Relaxed structures from a DFT study of these cases:
- tetrakis(dimethylamido)hafnium adsorbed on a full inhibitor layer of butylphosphonic acid (bound by BuPO3H2 + OH* → PC4H10O3* + H2O; 3.4 per nm²) on amorphous TiO2 with 4.1 OH per nm²
- the reaction [C4H10O3P]H* + Hf(NMe2)4 → [C4H10O3P]Hf(NMe2)3* + HNMe2 (Hf(NMe2)4 = tetrakis(dimethylamido)hafnium) at a full inhibitor layer of butylphosphonic acid (bound by BuPO3H2 + OH* → PC4H10O3* + H2O; 3.4 per nm²) on amorphous TiO2 with 4.1 OH per nm²
- the reaction O-H* + Hf(NMe2)4 → O-Hf(NMe2)3* + HNMe2 (Hf(NMe2)4 = tetrakis(dimethylamido)hafnium) at a full inhibitor layer of butylphosphonic acid (bound by BuPO3H2 + OH* → PC4H10O3* + H2O; 3.4 per nm²) on amorphous TiO2 with 4.1 OH per nm²
- tetrakis(dimethylamido)hafnium adsorbed on a full inhibitor layer of butylphosphonic acid (bound by BuPO3H2 + OH* → PC4H10O3* + H2O; 3.4 per nm²), less one molecule per cell, on amorphous TiO2 with 4.1 OH per nm²
- the reaction O-H* + Hf(NMe2)4 → O-Hf(NMe2)3* + HNMe2 (Hf(NMe2)4 = tetrakis(dimethylamido)hafnium) at a full inhibitor layer of butylphosphonic acid (bound by BuPO3H2 + OH* → PC4H10O3* + H2O; 3.4 per nm²), less one molecule per cell, on amorphous TiO2 with 4.1 OH per nm²
- the reaction [C4H10O3P]H* + Hf(NMe2)4 → [C4H10O3P]Hf(NMe2)3* + HNMe2 (Hf(NMe2)4 = tetrakis(dimethylamido)hafnium) at a full inhibitor layer of butylphosphonic acid (bound by BuPO3H2 + OH* → PC4H10O3* + H2O; 3.4 per nm²), less one molecule per cell, on amorphous TiO2 with 4.1 OH per nm²

They can include metastable forms and reference structures, such as a clean host or a free molecule. Learned potentials proposed many of the starting structures, and made any amorphous part.

A slab (C20H51O85P5Ti36), relaxed in r2SCAN+rVV10 with the first 47 atoms held:
197
Lattice="13 0 0 -6.5 11.2583 0 0 0 30" pbc="T T F"
O 7.145 3.862 6
O -3.152 5.491 6.403
O 4.19 3.112 6.476
O 3.922 0.177 6.751
Ti 8.773 4.061 6.781
O -2.293 8.465 6.923
O 9.6 2.466 7.042
Ti 5.65 3.967 7.069
Ti -2.344 6.75 7.475
Ti 3.905 1.723 7.724
O 5.365 5.664 7.66
Ti -2.189 10.043 7.885
O -0.652 6.258 7.987
Ti 9.406 1.253 8.396
O 8.118 4.448 8.43
O 4.618 8.38 8.356
O 4.009 11.092 8.418
O 5.609 2.754 8.466
O 7.615 0.843 8.588
O 2.293 1.978 8.579
O -0.467 9.516 8.633
O -3.709 9.711 8.83
Ti 5.281 6.845 9.042
O 4.681 0.531 9.054
O -3.212 6.684 9.059
O 7.301 7.459 9.077
O 1.489 4.777 9.332
O 6.505 10.214 9.357
Ti 4.756 9.804 9.48
Ti 6.247 1.338 9.596
Ti 8.244 5.801 9.605
Ti 0.101 5.889 9.558
Ti -5.105 9.102 9.731
O 9.809 2.031 9.945
O 3.756 6.204 9.909
Ti 1.299 1.832 10.098
Ti 0.307 9.35 10.187
O 2.165 9.78 10.227
O -0.526 1.768 10.281
O 6.402 5.481 10.282
O 0.693 7.411 10.531
Ti 2.87 4.807 10.566
O -1.097 5.112 10.661
O 4.293 3.589 10.766
O 5.373 8.192 10.752
O -0.17 11.157 10.923
O 1.778 0.325 10.963
O 6.792 2.571 11.109
O 8.885 5.015 11.142
Ti 10.991 1.418 11.2
O 1.824 3.085 11.336
O -1.358 8.972 11.349
O 4.369 10.722 11.257
Ti 5.822 4.256 11.436
O -4.438 8.814 11.444
Ti -2.461 4.951 11.818
Ti 2.662 10.121 11.91
O 10.707 3.062 12.128
O 2.007 5.54 12.104
O 8.81 0.7 12.2
O 4.734 5.652 12.306
Ti 1.536 7.311 12.271
O 3.134 8.195 12.347
Ti -2.888 8.582 12.297
Ti 5.092 7.591 12.411
O 0.946 9.318 12.417
O -2.537 6.771 12.476
Ti 2.195 0.09 12.747
Ti 7.482 1.814 12.707
Ti -0.699 10.348 12.736
O -2.668 10.517 12.854
O 6.829 7.147 12.963
O 11.911 1.178 13.101
Ti 1.963 3.395 13.206
O 6.258 0.736 13.427
O 6.329 3.988 13.364
O 5.448 9.157 13.477
O 2.299 1.657 13.588
O -2.125 4.798 13.75
O -5.509 10.443 13.731
Ti -1.374 3.041 13.809
O 0.427 6.844 13.765
O 0.336 3.708 13.861
H 0.347 5.889 13.941
O -3.787 8.215 14.039
Ti 7.332 8.508 14.011
O 8.4 2.614 14.145
Ti 4.799 5.066 14.115
Ti 5.278 10.902 14.122
O 3.294 4.106 14.224
O -0.886 9.206 14.234
Ti -3.005 6.431 14.375
O 4.38 6.85 14.442
O 3.482 10.794 14.449
O 8.552 5.474 14.964
Ti 7.366 4.109 15.132
H 4.681 0.206 15.284
O 10.907 2.488 15.329
O 1.573 8.748 15.323
Ti -0.182 7.987 15.372
O -1.794 6.977 15.514
O 5.936 5.256 15.628
O 6.064 2.625 15.697
O 6.765 8.05 15.675
H 2.158 0.093 15.843
Ti 9.215 1.901 15.75
O 12.336 0.016 15.861
O 7.648 0.628 15.956
Ti 2.748 9.839 16.042
Ti 5.194 7.261 16.06
C 4.899 0.317 16.348
O 4.141 8.779 16.339
P 6.344 1.332 16.431
O 0.613 6.129 16.442
O 8.464 3.24 16.578
H 3.527 1.958 16.656
H -2.202 4.853 16.664
H -1.378 10.581 16.731
O 0.536 3.639 16.824
H 2.264 6.157 16.764
H -3.168 9.374 16.842
C 2.447 0.111 16.897
O 3.253 6.097 16.924
O 10.119 0.46 16.956
C 3.704 0.958 17.062
P 11.68 0.459 17.226
H -0.023 2.824 17.166
O -0.366 8.686 17.177
P 0.074 5.017 17.338
H 1.634 0.623 17.418
H -4.841 9.398 17.36
C -3.9 9.947 17.418
C -1.691 4.944 17.623
H 8.737 6.06 17.626
O -0.824 1.772 17.734
O 1.843 9.781 17.807
O 5.316 6.719 17.933
H 5.615 9.477 17.908
O 6.519 1.645 17.989
H -2.061 7.04 18.042
H 3.928 1.078 18.128
H 7.217 2.31 18.105
H 4.596 3.893 18.121
H -1.82 3.977 18.124
P 0.596 9.064 18.321
P 3.95 6.147 18.362
C 5.635 10.444 18.404
C -2.289 6.063 18.477
H -3.572 9.949 18.463
C 9.197 5.912 18.609
H 6.686 10.676 18.606
O 0.732 5.172 18.771
H -0.901 10.809 18.841
C 4.143 4.472 18.932
H 8.962 4.88 18.898
H 3.13 4.086 19.091
H 0.696 6.111 19.063
O 0.999 7.8 19.126
H 2.071 7.514 19.215
O 3.234 6.996 19.372
H -4.163 7.914 19.355
C -0.333 10.101 19.445
H -1.832 6.036 19.473
H 3.842 10.054 19.541
H 7.506 6.801 19.639
C 8.594 6.882 19.615
C 4.876 10.366 19.725
H -1.06 9.438 19.927
H 7.785 0.165 19.967
H 6.017 4.618 19.992
H 5.167 2.245 20.144
H 5.635 8.401 20.104
H 11.34 0.091 20.207
C 4.971 4.384 20.218
C 0.502 10.856 20.481
H 8.974 6.693 20.622
C 5.573 9.356 20.636
H 6.606 9.685 20.798
C 4.871 3.01 20.869
H 4.63 5.144 20.929
H 6.349 0.337 20.953
H 3.821 2.815 21.116
H 1.852 9.301 21.121
C 1.124 9.985 21.565
H 3.88 8.742 21.833
H 6.788 3.014 21.887
C 4.883 9.149 21.974
H 0.349 9.354 22.015
C 5.727 2.904 22.123
H 9.077 0.2 22.206
H 4.793 10.087 22.525
H 5.596 1.941 22.62
H 5.44 8.447 22.598
C 1.795 10.83 22.639
H 5.465 3.685 22.842
H 7.572 0.231 23.125
H 2.257 10.21 23.408

A slab (C20H51O85P5Ti36), relaxed in r2SCAN+rVV10 with the first 47 atoms held:
197
Lattice="13 0 0 -6.5 11.2583 0 0 0 30" pbc="T T F"
O 7.145 3.862 6
O -3.152 5.491 6.403
O 4.19 3.112 6.476
O 3.922 0.177 6.751
Ti 8.773 4.061 6.781
O -2.293 8.465 6.923
O 9.6 2.466 7.042
Ti 5.65 3.967 7.069
Ti -2.344 6.75 7.475
Ti 3.905 1.723 7.724
O 5.365 5.664 7.66
Ti -2.189 10.043 7.885
O -0.652 6.258 7.987
Ti 9.406 1.253 8.396
O 8.118 4.448 8.43
O 4.618 8.38 8.356
O 4.009 11.092 8.418
O 5.609 2.754 8.466
O 7.615 0.843 8.588
O 2.293 1.978 8.579
O -0.467 9.516 8.633
O -3.709 9.711 8.83
Ti 5.281 6.845 9.042
O 4.681 0.531 9.054
O -3.212 6.684 9.059
O 7.301 7.459 9.077
O 1.489 4.777 9.332
O 6.505 10.214 9.357
Ti 4.756 9.804 9.48
Ti 6.247 1.338 9.596
Ti 8.244 5.801 9.605
Ti 0.101 5.889 9.558
Ti -5.105 9.102 9.731
O 9.809 2.031 9.945
O 3.756 6.204 9.909
Ti 1.299 1.832 10.098
Ti 0.307 9.35 10.187
O 2.165 9.78 10.227
O -0.526 1.768 10.281
O 6.402 5.481 10.282
O 0.693 7.411 10.531
Ti 2.87 4.807 10.566
O -1.097 5.112 10.661
O 4.293 3.589 10.766
O 5.373 8.192 10.752
O -0.17 11.157 10.923
O 1.778 0.325 10.963
O 6.791 2.572 11.108
O 8.885 5.011 11.141
Ti 10.991 1.416 11.199
O 1.825 3.085 11.336
O -1.36 8.971 11.348
O 4.368 10.722 11.255
Ti 5.82 4.257 11.438
O -4.44 8.818 11.446
Ti -2.462 4.949 11.817
Ti 2.662 10.121 11.91
O 10.71 3.059 12.127
O 2.008 5.541 12.104
O 8.809 0.699 12.199
O 4.735 5.655 12.306
Ti 1.537 7.312 12.27
O 3.135 8.197 12.348
Ti -2.889 8.582 12.296
Ti 5.094 7.593 12.412
O 0.946 9.319 12.417
O -2.543 6.77 12.473
Ti 2.194 0.091 12.749
Ti 7.479 1.811 12.703
Ti -0.7 10.35 12.735
O -2.669 10.517 12.853
O 6.831 7.151 12.963
O 11.917 1.172 13.108
Ti 1.967 3.397 13.205
O 6.251 0.738 13.426
O 6.319 3.984 13.367
O 5.451 9.165 13.475
O 2.303 1.659 13.588
O -2.123 4.798 13.748
O -5.504 10.447 13.743
Ti -1.368 3.04 13.804
O 0.425 6.846 13.761
O 0.34 3.712 13.856
H 0.349 5.891 13.939
O -3.786 8.214 14.04
Ti 7.336 8.511 14.014
O 8.395 2.618 14.135
Ti 4.799 5.07 14.116
Ti 5.282 10.899 14.136
O 3.293 4.112 14.226
O -0.887 9.207 14.234
Ti -3.007 6.427 14.372
O 4.389 6.858 14.44
O 3.482 10.8 14.447
O 8.548 5.471 14.958
Ti 7.361 4.106 15.135
H 4.684 0.17 15.322
O 10.914 2.487 15.323
O 1.574 8.751 15.319
Ti -0.186 7.986 15.369
O -1.796 6.979 15.511
O 5.933 5.25 15.63
Ti 9.218 1.904 15.735
O 6.07 2.613 15.721
O 6.768 8.05 15.677
H 2.154 0.119 15.888
O 7.655 0.616 15.937
O 5.829 11.222 15.898
Ti 2.738 9.849 16.037
Ti 5.19 7.275 16.062
O 4.141 8.791 16.334
C 4.909 0.304 16.382
P 6.359 1.314 16.441
O 0.612 6.129 16.428
O 8.47 3.239 16.572
H -2.205 4.853 16.648
H 3.559 1.965 16.681
H 2.257 6.167 16.744
O 0.542 3.638 16.799
H -1.37 10.577 16.788
C 2.45 0.138 16.941
O 10.109 0.491 16.944
O 3.248 6.128 16.905
H -3.194 9.386 16.898
C 3.722 0.965 17.093
H -0.014 2.816 17.139
P 11.666 0.463 17.235
O -0.358 8.686 17.174
P 0.074 5.012 17.319
H -4.866 9.438 17.414
H 1.646 0.661 17.467
C -3.918 9.974 17.469
C -1.691 4.939 17.605
H 8.76 6.142 17.589
O -0.795 1.771 17.711
O 1.846 9.79 17.809
O 5.315 6.703 17.93
O 6.565 1.608 17.999
H -2.018 7.037 18.048
H 7.266 2.271 18.11
H 4.69 3.901 18.1
H -1.822 3.971 18.104
H 3.955 1.088 18.157
H 5.169 9.516 18.182
P 3.948 6.124 18.342
P 0.612 9.044 18.318
C -2.278 6.06 18.465
H -3.589 9.98 18.514
C 5.465 10.508 18.517
C 9.203 5.949 18.573
H 6.552 10.501 18.654
H 3.066 4.028 18.783
C 4.084 4.424 18.848
H 8.933 4.916 18.825
O 0.728 5.164 18.754
H 0.707 6.107 19.039
H -0.802 10.842 19.021
O 1.032 7.772 19.095
H 2.116 7.478 19.208
O 3.243 6.951 19.38
H -4.089 7.934 19.388
H -1.836 6.008 19.467
C -0.308 10.002 19.51
H 7.526 6.869 19.6
C 8.617 6.905 19.602
H 3.686 10.862 19.68
C 4.77 10.859 19.833
H 2.652 2.218 19.94
H -1.092 9.321 19.864
H 5.171 2.181 20.047
H 11.553 0.611 20.144
H 7.678 0.06 20.334
C 4.649 4.257 20.26
H 5.682 4.62 20.281
H 8.967 6.661 20.609
H 4.832 8.855 20.599
C 4.601 2.807 20.741
C 0.554 10.486 20.677
C 3.184 2.264 20.893
H 4.081 4.888 20.949
C 5.124 9.857 20.927
H 1.238 9.691 20.993
H 6.213 9.837 21.057
H 3.188 1.254 21.307
H 5.46 0.387 21.525
H 2.597 2.897 21.564
H 5.115 2.75 21.705
C -0.293 10.924 21.866
H 3.366 10.224 22.135
H -0.851 10.059 22.241
C 4.452 10.189 22.252
H 7.593 1.146 22.631
H 4.774 11.164 22.625
C 7.038 0.274 22.986
H 4.68 9.445 23.017
H 1.265 10.815 23.372
H 6.411 0.593 23.82

A slab (C28H75HfN4O85P5Ti36), relaxed in r2SCAN+rVV10 with the first 47 atoms held:
234
Lattice="13 0 0 -6.5 11.2583 0 0 0 32.5" pbc="T T F"
O 7.145 3.862 6
O -3.152 5.491 6.403
O 4.19 3.112 6.476
O 3.922 0.177 6.751
Ti 8.773 4.061 6.781
O -2.293 8.465 6.923
O 9.6 2.466 7.042
Ti 5.65 3.967 7.07
Ti -2.344 6.75 7.476
Ti 3.905 1.723 7.724
O 5.365 5.664 7.66
Ti -2.189 10.043 7.885
O -0.652 6.258 7.987
Ti 9.406 1.253 8.396
O 8.118 4.448 8.43
O 4.618 8.38 8.356
O 4.009 11.092 8.418
O 5.609 2.754 8.466
O 7.615 0.843 8.588
O 2.293 1.978 8.579
O -0.467 9.516 8.633
O -3.709 9.711 8.83
Ti 5.281 6.845 9.042
O 4.681 0.531 9.054
O -3.212 6.684 9.059
O 7.301 7.459 9.077
O 1.489 4.777 9.332
O 6.505 10.214 9.358
Ti 4.756 9.804 9.48
Ti 6.247 1.338 9.596
Ti 8.244 5.801 9.605
Ti 0.101 5.889 9.558
Ti -5.105 9.102 9.731
O 9.809 2.031 9.945
O 3.756 6.204 9.909
Ti 1.299 1.832 10.098
Ti 0.307 9.35 10.187
O 2.165 9.78 10.227
O -0.526 1.768 10.281
O 6.402 5.481 10.282
O 0.693 7.411 10.531
Ti 2.87 4.807 10.566
O -1.097 5.112 10.661
O 4.293 3.589 10.766
O 5.373 8.192 10.752
O -0.17 11.157 10.923
O 1.778 0.325 10.963
O 6.795 2.57 11.103
O 8.888 5.024 11.146
Ti 10.99 1.42 11.202
O 1.825 3.083 11.334
O -1.358 8.976 11.346
O 4.369 10.721 11.266
Ti 5.824 4.253 11.432
O -4.437 8.804 11.443
Ti -2.458 4.951 11.82
Ti 2.659 10.122 11.918
O 10.703 3.063 12.131
O 1.99 5.54 12.101
O 8.806 0.708 12.191
O 4.713 5.633 12.298
Ti 1.521 7.304 12.294
O 3.12 8.182 12.34
Ti -2.885 8.584 12.297
Ti 5.079 7.57 12.401
O 0.939 9.326 12.423
O -2.509 6.777 12.479
Ti 2.184 0.083 12.742
Ti 7.492 1.83 12.705
Ti -0.701 10.367 12.715
O -2.67 10.523 12.845
O 6.821 7.117 12.953
O 11.906 1.181 13.099
Ti 1.95 3.387 13.204
O 6.346 4.005 13.346
O 6.262 0.751 13.413
O 5.443 9.12 13.463
O 2.266 1.647 13.589
O -5.536 10.419 13.688
Ti -1.381 3.037 13.82
O -2.125 4.798 13.751
O 0.46 6.836 13.836
O 0.326 3.708 13.858
H 0.306 5.883 13.97
O -3.781 8.214 14.037
Ti 7.327 8.481 13.992
O 8.409 2.631 14.15
Ti 4.789 5.053 14.106
Ti 5.272 10.876 14.08
O 3.297 4.076 14.211
O -0.906 9.227 14.235
Ti -2.975 6.44 14.375
O 4.353 6.825 14.428
O 3.47 10.741 14.376
O 8.559 5.506 14.946
Ti 7.377 4.144 15.112
H 4.759 0.185 15.216
O 10.896 2.484 15.338
O 1.556 8.747 15.304
Ti -0.2 8.05 15.386
O -1.75 6.962 15.517
O 6.043 2.676 15.637
O 5.941 5.282 15.616
H -4.175 11.133 15.591
O 6.762 8.038 15.66
Ti 9.197 1.933 15.767
O 5.807 11.217 15.827
O 7.623 0.687 15.966
Ti 5.196 7.23 16.039
Ti 2.76 9.824 16.002
C 4.891 0.365 16.283
O 4.127 8.751 16.296
P 6.312 1.399 16.399
H 3.45 1.972 16.351
O 8.443 3.285 16.58
C 2.438 0.091 16.655
H -2.165 4.996 16.676
H -1.403 10.657 16.738
O 0.419 3.694 16.831
O 10.095 0.425 16.906
H 1.531 0.627 16.942
C 3.631 1.016 16.852
O 3.177 6.023 16.935
H 2.136 6.088 16.883
O 0.646 6.152 16.881
H -0.065 2.856 17.142
H -3.091 9.445 17.105
P 11.654 0.395 17.195
O -0.394 8.8 17.173
H -4.834 9.422 17.29
H 8.79 6.479 17.401
C -3.948 10.044 17.427
P 0.013 4.978 17.632
O -0.842 1.693 17.718
C -1.78 5.024 17.694
O 1.857 9.81 17.764
H 3.766 1.228 17.918
O 5.26 6.741 17.908
H 5.531 9.394 17.874
O 6.448 1.757 17.953
H 7.137 2.434 18.06
H -1.977 7.137 18.113
H 4.508 3.879 18.221
H -2.062 4.071 18.152
P 3.886 6.164 18.341
P 0.576 9.185 18.308
C 9.101 6.223 18.42
C 5.588 10.361 18.364
C -2.374 6.188 18.484
H -3.833 10.242 18.499
H 6.65 10.561 18.547
H 8.705 5.216 18.604
H 1.72 2.718 18.727
H -0.87 11.007 18.775
H 1.384 1.019 19.039
C 4.153 4.539 19.019
O 0.468 4.837 19.103
H 1.9 7.562 19.171
O 0.914 7.975 19.211
H 3.165 4.179 19.324
O 3.146 7.029 19.314
H 7.415 7.307 19.251
H -4.066 8.203 19.278
H 9.392 2.971 19.421
C 8.491 7.213 19.402
C -0.29 10.324 19.391
C 1.717 1.955 19.502
H 10.849 1.977 19.539
H -2.064 6.1 19.534
H 3.788 10.098 19.533
C 4.851 10.306 19.7
H 8.024 0.174 19.781
H 2.752 1.791 19.845
H 6.139 4.709 19.847
H -1.01 9.72 19.956
C 10.142 2.562 20.121
H 5.343 8.253 20.056
H 11.421 0.011 20.215
C 5.117 4.541 20.207
H 5.187 2.399 20.298
C 0.633 11.113 20.332
H 8.663 6.908 20.438
H 0.199 6.778 20.522
H 6.616 0.771 20.628
N 0.852 2.307 20.605
C 5.46 9.209 20.571
H 6.539 9.382 20.659
H 9.605 1.904 20.817
N 10.822 3.629 20.824
H 9.108 4.859 20.872
H 4.889 5.379 20.877
H 0.546 0.27 21.039
C 5.041 3.236 20.99
Hf -0.198 4.021 21
H 2.229 5.728 21.302
H 1.531 9.415 21.296
H 4.026 3.122 21.389
N 0.198 6.302 21.426
C 0.845 1.197 21.545
C 9.864 4.438 21.548
C 1.036 10.348 21.585
H 7.077 3.19 21.728
H -1.658 7.199 21.848
C 1.585 6.354 21.924
H 1.984 7.371 21.878
H 3.768 8.923 21.887
H 9.389 0.124 22.018
H 1.848 1.016 21.968
C 4.84 9.124 21.956
C 6.057 3.167 22.12
H -2.658 5.272 22.069
H 0.124 10.062 22.123
H 9.328 3.845 22.306
C -0.697 7.031 22.334
H 0.153 1.374 22.369
H 5.293 8.323 22.544
H 4.968 10.059 22.508
C 1.942 11.148 22.508
H -0.273 8.001 22.61
H 5.945 2.252 22.705
H 7.974 0.833 22.8
H 2.168 3.584 22.836
H 5.945 4.015 22.801
N 0.081 3.793 23.045
H 1.605 6 22.951
H -0.847 6.443 23.241
H 2.176 10.591 23.418
C 1.394 3.559 23.608
H -1.924 3.792 23.691
H 1.449 2.573 24.094
C -0.916 3.665 24.084
H 1.661 4.303 24.378
H -0.871 2.671 24.56
H -0.772 4.402 24.892

A slab (C26H68HfN3O85P5Ti36), relaxed in r2SCAN+rVV10 with the first 47 atoms held:
224
Lattice="13 0 0 -6.5 11.2583 0 0 0 32.5" pbc="T T F"
O 7.145 3.862 6
O -3.152 5.491 6.403
O 4.19 3.112 6.476
O 3.922 0.177 6.751
Ti 8.773 4.061 6.781
O -2.293 8.465 6.923
O 9.6 2.466 7.042
Ti 5.65 3.967 7.07
Ti -2.344 6.75 7.476
Ti 3.905 1.723 7.724
O 5.365 5.664 7.66
Ti -2.189 10.043 7.885
O -0.652 6.258 7.987
Ti 9.406 1.253 8.396
O 8.118 4.448 8.43
O 4.618 8.38 8.356
O 4.009 11.092 8.418
O 5.609 2.754 8.466
O 7.615 0.843 8.588
O 2.293 1.978 8.579
O -0.467 9.516 8.633
O -3.709 9.711 8.83
Ti 5.281 6.845 9.042
O 4.681 0.531 9.054
O -3.212 6.684 9.059
O 7.301 7.459 9.077
O 1.489 4.777 9.332
O 6.505 10.214 9.358
Ti 4.756 9.804 9.48
Ti 6.247 1.338 9.596
Ti 8.244 5.801 9.605
Ti 0.101 5.889 9.558
Ti -5.105 9.102 9.731
O 9.809 2.031 9.945
O 3.756 6.204 9.909
Ti 1.299 1.832 10.098
Ti 0.307 9.35 10.187
O 2.165 9.78 10.227
O -0.526 1.768 10.281
O 6.402 5.481 10.282
O 0.693 7.411 10.531
Ti 2.87 4.807 10.566
O -1.097 5.112 10.661
O 4.293 3.589 10.766
O 5.373 8.192 10.752
O -0.17 11.157 10.923
O 1.778 0.325 10.963
O 6.791 2.572 11.112
O 8.885 5.018 11.144
Ti 10.99 1.418 11.201
O 1.832 3.083 11.331
O -1.364 8.975 11.343
O 4.368 10.721 11.256
Ti 5.818 4.26 11.44
O -4.434 8.814 11.445
Ti -2.462 4.953 11.819
Ti 2.663 10.118 11.907
O 10.706 3.062 12.127
O 2.002 5.541 12.1
O 8.816 0.7 12.195
O 4.726 5.656 12.304
Ti 1.529 7.308 12.28
O 3.127 8.193 12.344
Ti -2.887 8.586 12.306
Ti 5.086 7.593 12.412
O 0.942 9.318 12.417
O -2.531 6.774 12.482
Ti 2.186 0.089 12.747
Ti 7.491 1.811 12.702
Ti -0.701 10.349 12.724
O -2.672 10.525 12.853
O 6.821 7.153 12.967
O 11.898 1.176 13.113
Ti 1.957 3.393 13.198
O 6.265 0.731 13.42
O 6.324 4.01 13.366
O 5.433 9.163 13.482
O 2.278 1.655 13.594
O -5.52 10.441 13.728
Ti -1.384 3.044 13.813
O 0.32 3.725 13.81
O -2.146 4.794 13.752
O 0.451 6.824 13.797
H 0.349 5.865 13.947
O -3.794 8.215 14.047
Ti 7.323 8.512 14.019
O 8.397 2.625 14.138
Ti 4.786 5.073 14.118
Ti 5.261 10.902 14.139
O 3.287 4.103 14.217
O -0.913 9.179 14.21
Ti -3.009 6.431 14.377
O 4.364 6.853 14.436
O 3.464 10.81 14.456
O 8.541 5.487 14.963
Ti 7.352 4.126 15.129
H 4.699 0.201 15.2
O 10.899 2.491 15.339
O 1.546 8.771 15.308
Ti -0.2 7.991 15.369
O -1.785 6.952 15.519
O 5.925 5.265 15.636
Ti 9.203 1.916 15.749
O 6.049 2.627 15.666
O 6.746 8.064 15.681
H -4.262 11.128 15.746
O 12.308 0.004 15.89
O 7.64 0.632 15.931
Ti 2.71 9.858 16.04
Ti 5.169 7.277 16.06
C 4.891 0.304 16.268
O 4.098 8.782 16.315
P 6.326 1.328 16.388
H 3.458 1.9 16.512
O 8.44 3.251 16.579
O 0.647 6.152 16.6
H -1.385 10.569 16.649
O 0.409 3.665 16.652
H -2.175 4.954 16.703
C 2.454 0.014 16.807
H 2.25 6.121 16.789
O 3.251 6.026 16.91
O 10.09 0.486 16.968
C 3.671 0.921 16.953
H -0.074 2.851 17.045
O -0.403 8.742 17.141
H -3.076 9.329 17.054
H 1.585 0.539 17.21
P 11.648 0.457 17.249
P 0.077 4.99 17.408
H -4.793 9.32 17.4
H 8.846 6.423 17.525
C -3.886 9.92 17.49
C -1.695 4.994 17.681
O -0.819 1.753 17.77
O 1.809 9.795 17.811
O 6.482 1.635 17.95
O 5.272 6.791 17.935
H 3.887 1.085 18.014
H 5.27 9.457 18.009
H 7.173 2.308 18.068
H 4.685 3.902 18.091
H -1.893 4.018 18.14
H -1.926 7.088 18.18
P 0.539 9.104 18.308
P 3.931 6.138 18.352
C 5.528 10.425 18.43
C -2.28 6.117 18.537
C 9.191 6.102 18.514
H 6.621 10.457 18.5
H 8.835 5.071 18.63
H -3.668 10.048 18.556
O 0.741 4.897 18.812
H -0.98 10.855 18.783
C 4.303 4.491 18.931
H 2.036 2.135 18.953
O 0.866 7.849 19.147
H 3.36 4.035 19.249
H 1.837 7.471 19.168
O 3.136 6.912 19.348
C -0.426 10.149 19.4
H 7.495 7.074 19.463
H 1.348 0.649 19.604
H -1.924 6.006 19.569
C 8.576 6.987 19.589
H -4.004 7.995 19.552
H 6.294 4.783 19.697
H -1.164 9.474 19.85
H 3.829 10.452 19.757
C 4.917 10.562 19.822
C 1.924 1.546 19.867
H 7.611 0.277 20.002
H 5.548 2.397 20.148
H 11.271 2.733 20.073
C 5.303 4.53 20.09
H 11.618 0.299 20.235
H 2.926 1.218 20.188
H 5.33 8.508 20.277
H 9.957 3.868 20.428
C 0.353 10.903 20.478
H 8.773 6.585 20.588
Hf 0.644 4.22 20.725
C 5.496 9.487 20.74
H 5.035 5.335 20.785
H 6.584 9.619 20.794
N 1.257 2.312 20.894
C 5.363 3.213 20.853
C 10.808 3.327 20.87
H 6.152 0.327 20.971
H 1.793 9.418 21.078
H 4.38 3.02 21.298
H 0.754 6.954 21.37
H 7.429 3.369 21.497
N -1.234 4.237 21.474
C 1.006 10.024 21.536
H 10.402 2.623 21.613
H 0.39 0.631 21.838
C 6.435 3.23 21.934
H 2.424 7.217 21.852
H 0.266 9.314 21.923
C 0.989 1.521 22.079
N 1.736 5.228 22.075
C 1.513 6.66 22.104
H 3.833 9.267 22.102
C 4.899 9.498 22.137
H -2.659 5.619 22.196
H 8.821 0.303 22.318
H 1.921 1.171 22.548
H 6.452 2.299 22.503
C -1.819 5.003 22.55
H 6.268 4.05 22.638
H 5.007 10.477 22.613
C 1.579 10.845 22.682
H 0.439 2.106 22.821
H 5.378 8.758 22.781
H 3.698 5.276 22.852
H 2.853 3.725 23.014
C 2.721 4.807 23.044
H -1.077 5.667 22.997
H 1.163 6.991 23.094
H 7.292 0.151 23.188
H -2.21 4.348 23.342
H 2.067 10.213 23.426
H 2.422 5.089 24.064
